Relaxed surfaces of Hf11N15 (C2/m)

Miller indices refer to the conventional cell with roughly a = 13.2 Å, b = 3.2 Å, c = 16.4 Å, beta = 100.7°. A slab's termination, or an adsorbate's site, needn't be the most stable one. Unless it was free, the lattice is the bulk crystal's, which may come from another functional.

A (100) slab (22 Hf and 30 N atoms, net moment 2 μB), relaxed in r2SCAN with the first 18 atoms held:
52
Lattice="3.1899 0 0 0 16.3418 0 0 0 26.3319" pbc="T T F"
Hf 0 9.908 11.745
Hf 0 6.792 11.908
N 1.595 11.294 12.005
N 1.595 2.125 12.105
N 1.595 8.307 12.09
N 1.595 15.46 12.052
Hf 0 3.661 12.184
N 1.595 5.231 12.236
Hf 0 0.49 12.299
Hf 1.595 14.744 14.033
N 0 10.003 14.096
Hf 1.595 11.573 14.148
N 0 6.928 14.242
N 0 13.11 14.227
N 0 3.941 14.327
N 0 16.117 14.28
Hf 1.595 8.442 14.424
Hf 1.595 5.326 14.587
N 1.595 5.993 7.595
N 1.595 8.978 7.642
N 1.595 11.977 7.692
Hf 0 13.676 7.698
Hf 0 10.42 7.809
N 1.595 14.917 7.789
N 1.595 3.119 7.899
Hf 0 7.343 7.926
Hf 0 4.365 8.208
Hf 1.595 2.174 9.694
N 0 6.691 9.823
N 0 10.687 9.807
N 0 13.647 9.816
Hf 1.595 15.359 9.837
N 0 0.47 9.947
N 0 3.487 10.087
Hf 1.595 12.107 10.104
Hf 0 3.128 16.228
N 1.595 11.747 16.245
N 1.595 14.764 16.385
N 1.595 1.587 16.516
N 1.595 4.547 16.525
N 1.595 8.543 16.509
Hf 0 16.217 16.494
Hf 0 13.06 16.638
Hf 1.595 10.869 18.124
Hf 1.595 7.891 18.406
N 0 12.115 18.433
N 0 0.318 18.543
Hf 1.595 4.814 18.523
Hf 1.595 1.558 18.633
N 0 3.258 18.64
N 0 6.256 18.69
N 0 9.242 18.737

A (20-1) slab (22 Hf and 30 N atoms, net moment 2 μB), relaxed in r2SCAN with the first 21 atoms held:
52
Lattice="3.1899 0 0 1.595 16.5762 0 0 0 28.3081" pbc="T T F"
Hf 1.595 11.537 11.869
Hf 1.595 0.522 12.242
N 3.19 12.918 12.547
N 1.595 7.509 12.628
N 3.19 2.101 12.708
Hf 1.595 14.496 13.013
Hf 1.595 3.482 13.386
N 3.19 15.66 13.781
N 1.595 10.884 13.941
N 3.19 4.904 14.053
Hf 1.595 6.468 14.367
Hf 3.19 12.028 14.724
N 3.19 7.789 15.131
N 1.595 13.622 15.164
Hf 1.595 9.396 15.445
N 1.595 2.894 15.466
Hf 3.19 15.019 15.848
N 3.19 10.567 16.23
Hf 3.19 4.065 16.251
N 1.595 16.416 16.532
N 1.595 5.673 16.565
N 3.19 12.49 7.613
Hf 1.595 13.53 8.335
N 3.19 15.232 8.788
N 1.595 9.558 8.854
Hf 3.19 10.854 9.024
N 3.19 4.489 9.145
Hf 1.595 16.421 9.502
Hf 1.595 5.539 9.898
N 1.595 12.273 9.899
N 1.595 1.376 10.083
N 3.19 7.183 10.27
Hf 3.19 2.969 10.485
Hf 1.595 8.574 10.706
N 3.19 10.158 11.251
N 1.595 4.121 11.376
N 1.595 15.915 11.481
Hf 1.595 1.386 16.926
Hf 3.19 7.018 17.352
N 3.19 2.595 17.733
N 1.595 8.535 17.707
N 3.19 14.381 17.915
Hf 3.19 10.129 18.201
Hf 1.595 15.552 18.76
N 1.595 11.322 18.918
N 1.595 0.578 19.164
N 3.19 6.011 19.254
Hf 3.19 13.007 19.427
Hf 3.19 2.119 19.675
Hf 1.595 5.267 20.191
N 1.595 14.047 20.156
N 1.595 3.3 20.354

A (201) slab (22 Hf and 30 N atoms, net moment 2 μB), relaxed in r2SCAN with the first 19 atoms held:
52
Lattice="3.1899 0 0 -1.595 18.6322 0 0 0 26.2639" pbc="T T F"
Hf 1.595 2.337 11.124
N 0 0.966 11.374
Hf 0 7.669 11.571
N 1.595 6.28 11.814
N 0 10.98 12.302
N 1.595 15.68 12.791
Hf 0 14.292 13.034
N 1.595 2.362 13.23
Hf 0 0.991 13.481
N 0 7.634 13.686
Hf 1.595 6.266 13.912
N 1.595 12.913 13.918
N 0 18.16 14.235
Hf 0 11.431 14.279
N 0 4.81 14.696
Hf 1.595 16.694 14.7
N 1.595 10.083 15.133
Hf 1.595 3.328 15.167
N 0 15.205 15.202
N 1.595 17.602 7.544
Hf 0 16.421 7.918
N 1.595 4.293 7.98
Hf 0 3.123 8.328
N 0 9.472 8.333
N 1.595 14.796 8.491
Hf 1.595 8.312 8.71
N 1.595 1.491 8.932
Hf 0 13.463 9.175
Hf 0 0.114 9.329
N 0 6.736 9.406
N 1.595 11.996 9.596
Hf 1.595 5.364 9.831
N 0 17.142 9.893
Hf 0 10.592 10.154
N 0 3.759 10.325
N 1.595 9.03 10.67
Hf 1.595 15.824 10.757
N 0 14.408 10.929
N 0 1.855 15.66
Hf 0 8.528 15.72
N 1.595 7.111 16.103
Hf 1.595 13.961 16.291
Hf 1.595 0.381 16.511
N 0 12.457 16.545
N 1.595 17.702 16.489
Hf 0 5.518 16.72
N 1.595 4.342 17.035
Hf 1.595 10.864 17.111
N 0 9.663 17.48
N 1.595 15.056 17.984
Hf 1.595 17.072 18.393
N 0 18.29 18.541
